Relaxed structures: PbZr on amorphous Al2O3

The learned potential PET-MAD made the oxide and the electrode by melting and quenching. DFT then relaxed the atoms toward forces of 0.1 eV/Å.

A periodic stack of oxide and electrode (Al58O87Pb23Zr22), relaxed in r2SCAN:
190
Lattice="10.5 0 0 0 10.5 0 0 0 27.4553" pbc="T T T"
O 8.792 2.476 0.137
O 0.714 6.754 0.277
O 4.317 10.253 0.31
Al 1.515 3.087 0.399
O 6.341 6.745 0.395
O 8.754 8.389 0.426
O 8.944 5.855 0.502
Al 8.33 10.199 0.492
Al 4.645 1.383 0.648
O 3.303 2.583 0.622
O 0.112 4.045 1.053
Al 5.012 5.818 1.088
O 1.733 9.487 1.09
Al 7.353 7.809 1.325
O 0.902 1.555 1.385
O 3.397 6.462 1.38
O 6.848 9.434 1.519
Al 10.359 5.692 1.661
Al 9.046 2.392 1.902
O 8.472 0.691 1.99
O 5.735 1.457 2.032
O 7.711 3.523 2.443
O 5.662 5.12 2.525
Al 6.812 0.144 2.783
Al 1.917 9.572 2.803
O 1.016 6.34 2.861
O 7.29 7.095 2.946
Al 2.71 6.601 2.982
Al 7.557 5.227 3.091
Al 0.913 1.38 3.171
Al 6.333 2.659 3.175
O 10.108 2.581 3.349
O 9.314 5.563 3.277
O 2.611 0.59 3.415
O 0.32 10.136 3.48
O 2.684 8.234 3.703
O 3.23 5.287 3.988
O 7.111 1.361 4.148
O 5.961 9.507 4.078
O 4.996 3.177 4.164
Al 5.037 4.986 4.229
Al 6.479 7.809 4.333
Al 0.04 6.244 4.362
O 6.93 4.789 4.705
O 5.191 6.705 4.871
O 1.326 2.067 5.015
Al 10.452 3.17 4.991
Al 0.006 9.582 5.132
Al 2.538 0.839 5.192
O 0.353 7.807 5.163
O 0.739 4.807 5.263
Al 2.371 8.298 5.54
Al 2.528 5.029 5.637
Al 5.258 10.132 5.643
O 4.184 1.081 5.778
Al 7.753 1.397 5.797
O 8.94 2.85 5.837
O 7.425 7.902 5.793
O 1.665 9.909 5.813
Al 4.869 2.749 5.889
O 9.112 10.356 5.878
O 4.134 8.836 6.107
O 3.879 4.134 6.249
Al 7.646 4.093 6.19
O 2.775 6.704 6.256
O 6.535 2.712 6.473
Al 4.525 7.132 6.482
O 6.707 0.052 6.563
Al 7.962 9.314 6.782
O 8.175 5.386 7.142
Al 7.433 6.896 7.41
O 5.645 6.727 7.742
O 8.152 8.305 8.142
Pb 0.472 2.096 9.536
Pb 2.768 4.269 9.765
Zr 5.027 6.261 9.805
Pb 3.448 1.052 9.968
Pb 0.182 8.258 10.039
Pb 3.211 8.434 10.149
Pb 6.502 3.885 10.301
Pb 9.64 5.14 10.35
Pb 6.537 0.331 10.498
Pb 7.204 7.804 11.155
Zr 1.967 6.172 12.084
Zr 1.648 2.68 12.31
Pb 9.889 0.468 12.35
Zr 7.624 2.508 12.567
Zr 1.993 9.615 12.615
Zr 4.319 4.36 12.659
Pb 4.408 1.146 12.912
Zr 4.556 7.603 12.868
Zr 9.676 7.748 12.858
Pb 10.025 4.605 13.337
Zr 7.114 5.133 13.31
Zr 7.155 10.474 13.604
Pb 7.072 7.791 14.589
Pb 1.983 7.573 14.774
Pb 1.627 1.258 15.029
Zr 1.999 4.453 15.017
Zr 5.556 2.721 15.186
Zr 9.345 2.426 15.331
Zr 4.316 9.592 15.283
Zr 9.604 9.624 15.262
Zr 4.792 5.99 15.584
Zr 9.826 6.444 15.822
Pb 7.511 4.46 16.517
Pb 7.128 0.421 16.771
Zr 1.617 9.551 16.997
Pb 3.966 1.135 17.532
Pb 3.592 4.111 17.581
Pb 7.054 7.302 17.571
Zr 0.215 3.884 17.748
Zr 1.967 6.544 17.666
Pb 4.324 8.453 18.236
Zr 9.612 8.495 18.243
Pb 9.951 0.942 18.305
Zr 7.594 2.648 18.873
Pb 1.974 2.507 19.842
O 1.998 6.368 19.797
O 9.736 7.74 20.202
O 7.808 4.268 20.289
O 4.88 4.618 20.369
O 6.185 1.973 20.495
Al 3.477 5.763 20.626
Al 6.519 5.269 20.831
Al 0.646 6.866 20.824
O 6.884 6.925 20.753
Al 9.496 3.962 20.932
O 7.221 9.314 20.88
Al 8.297 7.956 21.202
Al 6.584 0.399 21.347
Al 5.228 3.166 21.45
Al 5.669 8.256 21.433
O 10.498 5.362 21.606
O 4.168 7.167 21.581
O 5.036 9.975 21.813
O 2.666 5.221 22.163
O 1.307 7.774 22.19
O 9.19 3.284 22.505
O 6.066 4.681 22.489
O 7.478 0.928 22.669
O 4.589 2.291 22.837
O 8.975 7.64 22.815
Al 2.808 6.939 22.939
Al 1.085 4.905 22.975
O 6.326 7.743 23.084
Al 4.19 10.415 23.243
O 2.62 0.776 23.531
Al 8.309 2.169 23.46
Al 2.904 2.545 23.528
Al 5.75 6.096 23.509
O 1.33 3.31 23.721
Al 0.066 7.616 23.709
O 3.285 8.876 23.954
O 1.285 6.311 24.08
O 4.136 6.414 24.18
Al 7.832 7.702 24.243
O 0.286 9.377 24.232
O 9.614 1.458 24.53
Al 1.901 9.962 24.455
O 5.21 0.421 24.602
Al 5.347 2.197 24.666
O 7.072 2.547 24.758
O 7.922 9.437 24.782
O 6.907 6.194 24.884
O 3.802 3.085 24.979
Al 0.198 2.801 25.062
Al 9.456 10.274 25.086
O 9.431 7.341 25.247
Al 4.192 7.848 25.174
O 9.929 4.211 25.615
Al 6.403 9.992 25.555
O 5.615 8.498 25.789
O 2.039 10.2 26.161
O 1.086 2.095 26.416
Al 6.521 5.61 26.466
O 3.075 7.688 26.536
Al 7.249 2.391 26.601
O 7.225 0.516 26.746
O 5.398 2.339 26.721
Al 3.875 3.603 26.676
O 7.376 4.191 26.806
O 9.836 10.383 26.837
O 4.859 5.062 26.941
O 2.328 4.552 26.992
Al 9.679 7.197 26.96
Al 9.152 4.202 27.146
Al 2.326 6.267 27.309
Al 2.997 9.301 27.341
Al 0.905 0.497 27.361

A periodic stack of oxide and electrode (Al58O87Pb23Zr22), relaxed in r2SCAN:
190
Lattice="10.5 0 0 0 10.5 0 0 0 27.5234" pbc="T T T"
O 9.981 0.979 0.007
O 2.5 1.85 0.3
O 7.206 2.516 0.261
O 6.899 7.585 0.511
O 2.271 9.879 0.636
Al 2.246 8.016 0.724
Al 8.327 1.232 0.792
Al 0.389 10.011 0.883
O 4.169 8.114 1.013
O 5.186 3.682 1.091
Al 7.012 4.207 1.125
O 0.388 3.235 1.184
Al 1.517 4.718 1.297
O 2.35 6.397 1.51
O 0.609 8.33 1.633
Al 2.48 0.854 1.711
O 10.48 5.44 2.013
O 6.695 5.635 2.299
Al 7.231 7.301 2.272
O 0.892 0.523 2.4
O 8.663 0.725 2.389
O 8.06 3.688 2.439
Al 9.792 3.849 2.418
Al 4.223 3.357 2.537
O 2.722 4.289 2.697
Al 0.043 7.055 2.692
Al 4.519 8.331 2.731
O 3.717 1.609 2.829
O 8.819 7.409 3.073
O 6.237 8.568 3.079
Al 2.743 6.007 3.175
Al 10.018 1.027 3.413
O 4.194 6.84 3.647
O 3.661 9.535 3.723
O 10.146 2.792 3.8
O 5.249 3.795 3.918
Al 7.127 4.603 3.866
O 1.33 6.724 3.938
Al 4.182 0.678 4.269
O 9.026 5.183 4.521
O 5.938 0.539 4.659
O 6.809 6.209 4.843
Al 6.463 9.316 4.753
Al 8.514 6.9 4.865
O 9.933 0.198 4.952
O 7.55 3.261 5.09
Al 9.319 3.587 5.183
Al 5.152 6.664 5.218
O 7.935 8.659 5.358
Al 4.414 3.826 5.529
O 2.88 2.929 5.614
O 5.135 8.419 5.629
Al 3.441 9.064 5.607
Al 1.15 6.765 5.743
O 10.028 7.503 5.702
Al 6.688 1.867 5.769
O 3.459 0.333 5.894
Al 9.558 9.197 5.924
O 4.319 5.439 6.033
O 2.306 7.983 6.229
O 1.081 5.131 6.258
O 10.293 2.711 6.414
O 5.171 2.49 6.463
Al 1.446 3.5 6.544
Al 9.607 1.05 6.623
O 7.893 1.104 6.655
Al 3.573 1.75 7.074
O 10.036 10.035 7.353
O 2.179 2.641 7.94
Pb 5.826 8.249 9.5
Pb 9.136 3.024 9.744
Pb 7.641 0.299 9.779
Pb 4.303 0.881 9.781
Zr 2.688 8.14 9.764
Pb 9.441 8.131 9.795
Zr 1.716 2.889 9.943
Pb 0.973 0.01 10.02
Pb 4.167 5.104 10.109
Pb 7.499 5.576 10.067
Pb 0.956 5.746 10.191
Pb 4.332 8.192 12.34
Zr 5.957 0.243 12.357
Zr 9.465 0.504 12.392
Zr 4.161 2.916 12.392
Zr 7.631 8.213 12.409
Zr 2.656 0.342 12.463
Zr 0.828 8.213 12.454
Zr 9.465 5.389 12.594
Zr 5.881 5.544 12.734
Pb 7.449 2.898 12.809
Zr 2.598 5.562 12.766
Pb 0.972 2.927 13.06
Zr 0.793 0.124 14.911
Zr 7.694 0.119 14.922
Pb 2.646 7.938 14.932
Pb 9.286 7.97 14.945
Zr 4.336 0.082 15.044
Zr 5.964 7.876 15.032
Zr 7.696 5.355 15.157
Zr 0.686 5.514 15.175
Zr 2.741 2.712 15.377
Zr 9.526 2.759 15.395
Zr 4.237 5.339 15.457
Pb 5.889 2.701 15.582
Zr 0.804 8.477 17.27
Pb 9.476 0.431 17.463
Pb 2.533 0.633 17.592
Pb 6.062 9.965 17.555
Pb 9.229 4.83 17.718
Pb 1.968 4.29 17.777
Pb 6.128 6.051 17.796
Pb 3.694 7.908 17.858
Zr 8.389 7.995 18.1
Pb 0.555 6.449 19.575
Al 3.415 0.605 20.313
O 8.088 8.425 20.254
O 4.755 1.878 20.362
O 7.718 0.982 20.54
O 2.356 9.791 20.737
O 10.13 3.46 20.828
O 10.144 0.712 20.916
O 4.765 4.548 20.906
O 2.388 2.076 20.969
Al 8.788 9.955 21.02
Al 6.04 0.978 21.133
Al 9.073 2.119 21.066
O 4.954 10.055 21.083
Al 3.858 3.134 21.268
Al 7.553 7.194 21.42
O 5.731 7.288 21.55
Al 0.905 10.146 21.512
Al 1.173 3.226 21.57
O 7.438 5.383 21.824
O 10.209 8.864 21.778
Al 5.633 5.543 21.906
O 2.334 4.494 21.956
Al 4.8 8.695 22.137
O 8.492 2.629 22.719
O 6.214 1.498 22.796
O 8.328 10.181 22.762
Al 8.354 4.388 23.013
O 8.118 7.57 23.046
O 4.09 2.998 23.13
O 1.205 0.033 23.267
O 0.817 2.805 23.327
Al 3.376 4.591 23.346
O 3.381 8.625 23.271
Al 9.406 8.79 23.388
O 4.927 5.499 23.593
O 5.745 9.03 23.638
Al 7.838 1.161 23.665
O 9.756 5.039 23.895
Al 1.88 9.109 24.053
Al 5.212 2.051 24.181
Al 0.567 1.346 24.253
O 0.404 8.183 24.329
Al 0.686 4.19 24.395
Al 7.071 8.167 24.351
O 7.448 4.498 24.59
O 2.258 5.034 24.673
Al 4.321 9.49 24.667
O 4.155 0.772 24.803
O 9.428 0.926 24.772
O 6.723 1.198 25.122
O 8.436 8.986 25.1
Al 5.805 5.162 25.159
O 6.673 6.848 25.494
O 5.213 3.456 25.62
O 2.706 9.53 25.559
O 1.547 1.605 25.672
Al 8.93 4.735 25.652
O 10.351 3.665 25.927
Al 0.211 7.691 26.015
O 5.368 9.077 26.137
O 9.453 6.473 26.227
Al 9.14 10.317 26.173
Al 3.021 0.738 26.348
Al 2.748 5.665 26.3
Al 6.18 0.145 26.431
O 4.478 6.133 26.399
O 1.795 7.166 26.652
Al 7.837 6.733 26.834
O 10.323 9.158 26.879
Al 0.97 2.654 27.101
O 4.849 1.016 27.227
Al 5.494 2.65 27.189
O 2.088 4.353 27.215
O 7.706 5.002 27.178
Al 5.237 7.62 27.157
O 7.69 10.412 27.28

A periodic stack of oxide and electrode (Al58O87Pb23Zr22), relaxed in r2SCAN:
190
Lattice="10.5 0 0 0 10.5 0 0 0 28.1798" pbc="T T T"
O 8.496 8.369 0.213
O 0.663 0.715 0.421
O 6.106 0.102 0.462
O 5.857 7.422 0.529
O 8.342 1.893 0.637
Al 6.75 8.915 0.587
Al 6.555 5.854 0.666
Al 9.548 7.112 0.86
Al 3.49 5.972 1.304
Al 2.189 1.37 1.387
Al 9.868 1.433 1.354
O 5.061 4.976 1.401
O 8.121 6.227 1.645
Al 2.057 8.68 1.564
Al 7.157 0.9 1.837
O 0.551 7.615 1.821
O 3.197 2.702 2.086
O 6.098 2.187 2.338
O 3.299 7.559 2.285
O 2.402 10.296 2.305
Al 4.869 3.364 2.36
O 2.25 5.152 2.388
O 7.063 9.544 2.358
O 0.691 2.06 2.506
O 8.952 0.817 2.773
Al 1.154 6.375 3.046
Al 8.367 5.914 3.307
O 10.115 5.61 3.406
Al 2.476 3.537 3.511
Al 10.25 1.26 3.877
O 4.223 4.083 3.9
Al 6.946 8.831 3.931
Al 2.46 0.155 4.047
O 7.993 4.349 4.017
Al 3.676 7.677 4.122
O 8.152 7.427 4.221
O 5.554 7.784 4.272
O 1.812 7.27 4.408
O 2.801 1.822 4.512
Al 9.987 4.32 4.631
O 0.754 10.438 4.556
O 3.467 9.389 4.721
O 1.325 4.223 4.783
O 9.928 2.568 4.97
O 6.952 10.081 5.288
Al 4.446 4.715 5.505
O 3.952 6.431 5.505
O 5.55 2.258 5.696
Al 7.525 4.219 5.737
Al 8.734 7.067 5.903
Al 3.849 2.018 5.977
O 6.09 5.225 6.006
O 9.044 5.298 5.999
Al 5.602 7.043 5.969
Al 1.35 7.282 6.146
O 10.164 8.028 6.094
Al 6.857 1.269 6.208
Al 0.321 9.709 6.171
O 7.971 2.662 6.529
O 3.372 3.693 6.495
Al 3.511 9.518 6.547
Al 1.674 4.253 6.579
O 9.759 0.445 6.67
Al 9.722 2.166 6.749
O 7.255 7.63 6.687
O 1.858 8.899 6.76
O 3.567 0.651 6.946
O 4.97 8.56 6.898
Al 6.599 9.264 6.885
O 1.455 5.871 7.048
O 0.477 3.233 7.443
O 6.92 0.256 7.706
Zr 7.718 0.525 9.674
Zr 0.368 3.485 9.69
Pb 0.114 0.507 9.776
Pb 4.706 6.868 10.009
Pb 7.796 3.496 10.112
Pb 5.003 1.309 10.464
Pb 0.876 6.33 10.65
Pb 3.456 4.094 10.701
Pb 2.483 8.998 10.922
Pb 7.889 8.346 11.036
Zr 2.155 1.427 11.597
Zr 9.704 2.294 12.303
Zr 9 5.548 12.328
Zr 5.058 9.294 12.368
Zr 10.23 9.59 12.625
Zr 7.32 0.593 12.726
Pb 6.135 6.364 12.746
Zr 3.061 6.71 12.991
Zr 1.522 4.141 13.154
Zr 4.326 1.929 13.452
Pb 7.218 3.426 13.568
Zr 2.716 9.419 14.223
Pb 0.331 7.075 14.255
Pb 0.967 1.42 14.47
Zr 7.99 8.283 14.485
Pb 4.137 4.549 14.955
Pb 5.621 10.343 15.165
Zr 8.678 0.759 15.287
Zr 9.638 4.195 15.265
Zr 4.956 7.421 15.399
Zr 7.096 5.619 15.811
Zr 3.254 1.787 16.195
Zr 6.333 2.566 16.193
Zr 0.443 9.551 16.427
Zr 2.173 6.309 16.481
Pb 9.664 6.751 17.269
Pb 3.142 9.001 17.428
Pb 7.976 9.293 17.652
Pb 0.981 3.989 17.862
Pb 4.449 4.318 18.049
Zr 9.653 1.543 18.19
Pb 8.031 4.065 18.238
Pb 5.265 0.682 18.472
Pb 5.416 7.244 18.541
Pb 2.113 1.153 18.843
O 9.003 0.946 20.07
Al 8.384 9.745 20.635
O 10.062 9.111 21.14
Al 8.02 1.946 21.21
O 6.756 3.165 21.412
O 2.922 6.529 21.429
O 2.51 9.763 21.537
O 4.687 1.154 21.648
O 7.299 0.326 21.672
O 6.473 5.726 21.733
O 7.851 8.244 21.669
O 5.081 8.659 21.713
O 1.095 1.431 21.818
O 3.472 3.474 21.773
O 9.324 5.843 21.803
Al 0.8 10.133 21.839
Al 2.917 1.129 21.889
Al 3.308 8.162 21.895
Al 5.116 2.889 22
O 9.135 3.073 22.02
Al 7.868 4.691 22.038
Al 9.5 7.581 21.958
Al 6.332 7.392 22.051
Al 5.687 10.293 22.213
Al 2.716 5.023 22.306
Al 0.298 2.854 22.566
O 0.988 4.504 22.758
Al 10.096 5.539 23.539
O 0.011 7.323 23.464
O 3.019 7.955 23.643
O 0.673 9.872 23.57
O 2.957 1.083 23.728
O 5.325 2.784 23.776
O 8.175 5.109 23.844
O 3.595 5.286 23.902
O 6.026 7.383 23.864
O 5.503 10.359 23.954
O 0.338 2.256 24.231
Al 1.333 8.29 24.38
Al 4.307 6.877 24.478
Al 1.425 0.664 24.561
Al 4.507 1.344 24.625
Al 7.04 6.151 24.743
Al 4.62 4.091 24.774
O 10.393 5.018 25.305
O 5.586 5.407 25.386
Al 5.495 9.402 25.505
O 1.971 9.551 25.635
O 3.763 2.827 25.651
Al 0.148 3.206 25.728
O 1.651 7.049 25.76
O 8.253 6.785 25.924
O 4.353 8.027 25.899
O 4.68 0.361 26.149
O 1.266 1.375 26.242
O 6.935 9.159 26.428
O 9.985 9.409 26.444
O 9.107 3.352 26.597
Al 9.004 5.252 26.626
Al 8.528 8.507 26.583
Al 2.763 8.096 26.697
Al 2.564 2.465 26.825
O 1.492 3.877 26.873
Al 1.307 5.706 26.886
Al 0.924 10.181 27.075
O 6.077 2.522 27.277
Al 7.663 3.029 27.606
Al 5.102 1.164 27.651
O 7.525 4.841 27.744
O 10.211 6.023 27.778
O 2.721 6.343 27.921
O 2.086 9.039 28.048
O 3.318 1.52 28.109

A periodic stack of oxide and electrode (Al58O87Pb23Zr22), relaxed in r2SCAN:
190
Lattice="10.5 0 0 0 10.5 0 0 0 27.5819" pbc="T T T"
O 8.251 10.492 0.174
Al 4.861 4.866 0.487
Al 7.588 6.76 0.625
O 8.115 2.409 0.657
O 5.339 3.103 0.713
O 5.835 6.252 0.752
O 3.147 5.069 0.986
O 4.577 0.44 1.11
O 3.689 8.241 1.116
Al 0.793 1.86 1.324
O 0.617 6.145 1.289
Al 2.054 7.357 1.257
Al 2.914 9.918 1.261
O 6.897 8.279 1.588
Al 8.453 0.644 1.769
Al 6.85 2.91 1.752
O 1.594 3.28 1.854
O 1.379 8.929 1.94
O 2.173 0.893 1.965
Al 5.229 7.745 1.963
O 8.382 6.479 2.272
O 9.93 1.509 2.374
Al 2.109 4.877 2.526
O 9.058 9.596 2.528
O 6.922 1.233 2.572
Al 5.337 0.46 2.717
Al 10.048 6.075 2.716
O 6.711 4.235 2.803
O 2.508 6.626 2.909
Al 8.098 8.174 2.889
Al 2.75 2.249 3.099
Al 0.163 9.112 3.246
O 5.156 9.281 3.158
O 3.286 3.93 3.538
O 5.156 6.723 3.488
O 0.521 4.931 3.646
O 4.312 1.496 3.711
O 9.902 7.55 3.783
Al 6.389 5.471 3.973
Al 10.36 1.482 4.05
O 1.521 1.939 4.343
Al 3.271 7.075 4.458
O 7.457 8.179 4.577
O 10.487 10.287 4.565
Al 5.81 8.883 4.775
O 9.002 2.11 4.963
O 1.908 8.226 5.08
Al 3.827 4.279 5.187
O 7.782 5.63 5.221
O 6.082 0.102 5.28
O 5.461 4.81 5.344
Al 0.934 4.941 5.383
Al 8.874 7.107 5.398
Al 4.713 1.451 5.519
O 2.668 5.608 5.46
Al 7.468 1.232 5.641
O 4.355 8.213 5.564
O 6.288 2.473 5.926
O 10.448 6.22 6.033
O 3.248 0.402 6.068
Al 1.977 1.89 6.096
O 3.547 2.798 6.06
Al 2.995 9.185 6.216
O 0.762 3.442 6.279
Al 6.916 4.19 6.349
O 9.702 8.518 6.344
Al 9.935 10.245 6.296
Al 0.791 7.706 6.457
Al 9.753 2.452 6.667
O 0.529 1.064 6.825
O 8.548 0.644 6.864
O 8.503 3.622 7.198
O 1.897 8.614 7.525
Pb 5.429 4.606 8.716
Pb 7.052 9.179 8.767
Zr 8.738 4.198 9.238
Pb 9.567 7.094 9.218
Pb 4.081 0.22 9.564
Zr 1.592 8.617 9.676
Pb 4.627 7.672 9.772
Pb 1.203 3.807 10.11
Pb 8.959 1.417 10.355
Zr 7.208 6.183 10.926
Zr 3.842 5.186 11.091
Pb 6.45 3.172 11.25
Pb 1.208 0.654 11.572
Zr 8.986 9.075 11.561
Zr 6.429 10.496 11.655
Zr 0.318 6.213 11.795
Zr 3.952 1.995 12.224
Zr 3.259 9.025 12.222
Zr 9.07 3.846 12.778
Zr 5.605 7.629 12.841
Zr 1.725 3.572 13.209
Zr 0.587 8.707 13.477
Pb 2.835 6.353 13.573
Pb 8.488 6.729 13.631
Zr 9.392 0.997 13.717
Zr 5.654 4.783 13.799
Zr 6.773 2.194 14.213
Pb 4.888 10.33 14.224
Zr 1.962 0.674 14.646
Zr 7.69 9.403 14.817
Pb 3.888 2.825 15.347
Zr 0.448 6.047 15.276
Zr 2.985 8.422 15.631
Pb 0.187 3.021 15.769
Zr 8.093 4.505 15.846
Pb 5.86 6.982 16.128
Pb 0.005 9.035 16.404
Pb 8.264 1.339 16.828
Zr 4.995 0.31 17.048
Pb 2.894 5.656 17.21
Pb 5.964 3.202 17.581
Pb 8.78 6.798 17.654
Pb 2.147 0.112 17.804
Pb 7.226 9.253 18.367
Pb 4.063 8.16 18.731
O 9.519 5.869 19.985
O 0.097 0.455 20.562
Al 10.236 7.138 20.945
O 1.262 8.112 20.979
O 3.01 0.102 21.088
Al 9.049 4.62 21.091
Al 1.34 9.927 21.075
O 7.848 1.629 21.17
O 10.185 3.25 21.313
O 7.34 4.328 21.348
Al 9.543 1.509 21.366
O 4.963 2.771 21.498
Al 3.579 1.632 21.663
Al 6.712 2.73 21.795
O 9.097 8.097 21.786
O 2.59 3.12 21.935
O 0.845 5.804 21.886
O 6.302 7.17 21.861
Al 1.092 3.989 22.115
O 3.445 5.735 22.318
Al 2.159 7.064 22.266
O 3.607 8.169 22.447
Al 4.135 4.098 22.493
Al 7.226 5.753 22.639
Al 7.566 8.313 22.552
O 8.998 5.415 22.753
Al 4.802 6.87 22.83
O 1.44 10.057 22.899
Al 3.218 9.779 23.039
O 5.68 5.008 23.131
O 7.047 9.829 23.107
O 9.513 1.014 23.16
O 4.051 0.846 23.25
O 6.64 2.102 23.57
Al 7.81 0.73 23.686
Al 10.464 5.902 23.718
O 0.72 4.227 23.815
O 1.24 7.239 23.921
Al 0.396 0.362 24.017
O 7.52 7.163 23.953
O 4.254 3.447 24.21
Al 5.017 1.87 24.3
O 4.91 6.763 24.679
O 3.171 9.184 24.789
O 1.086 1.769 24.924
Al 5.121 4.945 24.939
Al 0.344 3.364 25.277
Al 1.615 8.32 25.335
O 9.812 5.832 25.364
Al 6.516 7.266 25.392
O 8.093 0.482 25.45
O 0.645 9.847 25.463
O 6.763 5.229 25.693
O 9.122 3.155 25.772
O 4.885 1.08 25.91
Al 8.445 4.838 26.006
O 5.826 9.047 25.987
Al 4.262 9.831 25.992
Al 1.509 0.783 26.379
O 4.179 4.639 26.434
Al 7.489 9.559 26.514
O 1.03 4.387 26.604
O 7.757 7.775 26.668
Al 8.79 1.576 26.806
O 1.414 7.343 26.857
Al 0.136 5.976 27.049
O 2.759 2.287 27.111
O 2.777 10.184 27.056
Al 2.628 4.057 27.168
O 0.13 1.389 27.351
Al 4.408 1.76 27.513
O 8.849 5.542 27.574

A periodic stack of oxide and electrode (Al58O87Pb23Zr22), relaxed in r2SCAN:
190
Lattice="10.5 0 0 0 10.5 0 0 0 26.5552" pbc="T T T"
O 7.376 8.447 0.167
Al 9.74 3.37 0.465
O 1.758 5.992 0.523
O 6.746 5.715 0.722
Al 0.099 6.392 0.717
O 1.042 3.273 1.076
O 4.109 1.77 1.205
O 8.929 1.935 1.245
O 3.971 4.665 1.181
O 6.365 3.223 1.376
O 9.696 4.977 1.39
O 2.287 9.617 1.371
O 6.533 0.249 1.48
Al 4.75 10.458 1.521
Al 9.805 0.393 1.608
Al 7.258 1.789 1.805
Al 7.1 9.041 1.84
Al 4.701 3.229 2.007
Al 2.664 5.597 1.95
O 0.114 7.652 2.016
O 5.322 8.684 2.039
O 0.714 1.099 2.309
Al 1.657 8.379 2.447
O 8.819 9.624 2.411
Al 6.797 5.922 2.486
O 2.935 7.216 2.709
O 7.611 7.487 2.715
Al 1.2 2.93 2.819
Al 2.258 0.404 2.896
Al 9.392 4.736 3.128
O 4.029 0.093 3.201
Al 9.253 7.898 3.243
O 7.667 4.594 3.284
O 1.971 4.705 3.332
Al 4.554 7.703 3.296
O 5.315 6.105 3.429
O 7.303 1.864 3.522
O 2.435 2.03 3.7
O 10.195 3.3 3.728
O 5.145 3.471 3.701
O 1.404 9.53 3.774
O 9.601 6.205 3.951
Al 6.936 3.406 4.412
Al 4.717 4.835 4.83
O 4.577 8.604 4.826
Al 4.733 10.385 4.842
O 9.561 0.605 4.939
O 9.682 8.348 4.949
Al 7.798 0.965 4.971
Al 0.219 9.751 5.131
Al 2.175 5.22 5.161
O 6.352 0.163 5.334
Al 9.967 2.358 5.273
O 3.644 6.244 5.389
Al 2.612 2.256 5.452
O 8.228 2.653 5.612
O 3.289 3.867 5.585
Al 9.865 6.656 5.645
O 6.26 4.515 5.679
O 3.506 0.737 5.928
O 0.99 2.378 6.034
O 0.875 5.926 5.977
Al 4.453 7.583 6.282
O 1.175 9.7 6.52
O 8.651 6.079 6.823
Al 6.943 5.553 6.928
O 5.879 6.895 6.924
Al 2.681 10.149 7.139
O 3.803 8.789 7.435
Pb 9.42 9.306 8.388
Zr 9.17 6.275 8.99
Pb 1.383 7.296 9.107
Pb 6.762 8.203 9.246
Pb 7.205 3.972 9.415
Pb 4.32 5.133 9.571
Zr 3.912 8.879 9.623
Pb 1.679 0.561 9.716
Zr 8.942 1.298 9.726
Pb 0.234 3.658 9.712
Pb 5.623 0.969 9.95
Zr 9.181 8.841 11.521
Zr 7.143 6.338 11.608
Zr 0.433 5.798 11.795
Pb 1.759 8.594 11.979
Pb 2.581 3.662 12.104
Zr 5.678 3.459 12.172
Zr 8.644 3.759 12.254
Zr 3.936 6.426 12.263
Zr 3.573 0.644 12.369
Pb 7.734 0.9 12.363
Zr 0.461 1.485 12.357
Pb 5.821 8.9 12.419
Pb 9.158 6.472 14.051
Zr 2.111 5.993 14.549
Zr 5.949 6.141 14.626
Zr 7.978 9.144 14.606
Zr 0.204 3.784 14.694
Pb 3.676 8.557 14.714
Zr 0.593 8.954 14.656
Zr 5.533 0.639 14.752
Zr 3.908 3.522 14.802
Zr 9.225 1.233 14.911
Pb 7.059 3.316 14.983
Pb 1.936 1.192 15.21
Pb 5.948 8.57 16.834
Pb 0.405 6.384 17.046
Pb 7.816 5.608 17.103
Pb 4.202 5.68 17.084
Zr 7.309 0.736 17.252
Zr 1.957 3.669 17.41
Pb 9.997 9.716 17.378
Pb 4.331 1.653 17.516
Pb 9.546 2.843 17.5
Zr 2.972 9.433 17.461
O 3.433 8.762 19.372
O 2.156 3.985 19.498
Al 2.489 5.766 19.583
O 6.851 5.1 19.904
Al 5.102 9.274 19.898
O 6.692 10.247 19.921
Al 8.441 4.428 20.108
O 6.111 7.776 20.141
O 9.254 8.419 20.187
O 1.487 7.063 20.373
O 7.859 2.683 20.5
Al 7.624 8.735 20.527
O 10.123 3.715 20.551
Al 5.684 6.103 20.639
O 0.406 1.438 20.804
Al 1.365 3.113 20.835
O 3.859 5.969 20.793
Al 6.906 1.254 20.926
Al 10.279 7.309 21.006
Al 2.866 8.277 21.08
O 9.282 5.825 21.185
Al 9.369 2.118 21.328
O 4.404 9.429 21.538
O 1.731 9.473 21.708
O 8.384 0.652 21.827
O 5.406 1.445 21.751
O 2.483 2.009 21.85
Al 1.338 0.629 22.019
O 1.558 4.617 22.05
Al 10.265 4.709 22.229
O 7.433 8.661 22.296
Al 4.064 2.23 22.544
O 5.996 6.027 22.456
Al 3.06 5.463 22.573
O 4.353 3.963 22.72
O 2.782 7.416 22.717
O 9.83 3.011 22.821
O 0.001 7.575 22.85
Al 4.989 10.179 23.084
Al 6.436 7.565 23.238
Al 1.312 8.722 23.311
Al 8.197 10.098 23.269
Al 5.903 4.497 23.435
O 0.605 0.053 23.57
O 7.258 3.32 23.555
O 6.563 0.144 23.756
O 9.597 5.263 23.847
O 5.039 8.465 23.849
O 4.074 1.058 23.927
Al 9.275 7.011 24.169
Al 9.047 3.587 24.287
O 8.952 8.912 24.338
Al 7.052 1.706 24.39
O 3.171 5.724 24.36
O 8.72 1.117 24.494
Al 3.626 7.499 24.493
O 7.37 6.864 24.567
O 2.271 8.697 24.902
Al 10.423 0.839 25.056
O 5.58 4.708 25.171
O 0.039 2.762 25.412
O 3.279 3.201 25.605
O 6.029 2.197 25.681
O 1.669 0.913 25.841
Al 4.347 1.628 25.771
Al 3.909 5.049 25.848
O 8.357 3.798 25.93
O 9.82 7.211 25.932
O 4.596 6.947 25.968
Al 1.719 2.653 26.137
Al 6.388 7.021 26.116
Al 8.974 8.799 26.063
Al 2.539 9.912 26.192
O 4.237 10.349 26.303
Al 6.672 4.019 26.393
O 9.934 10.215 26.506
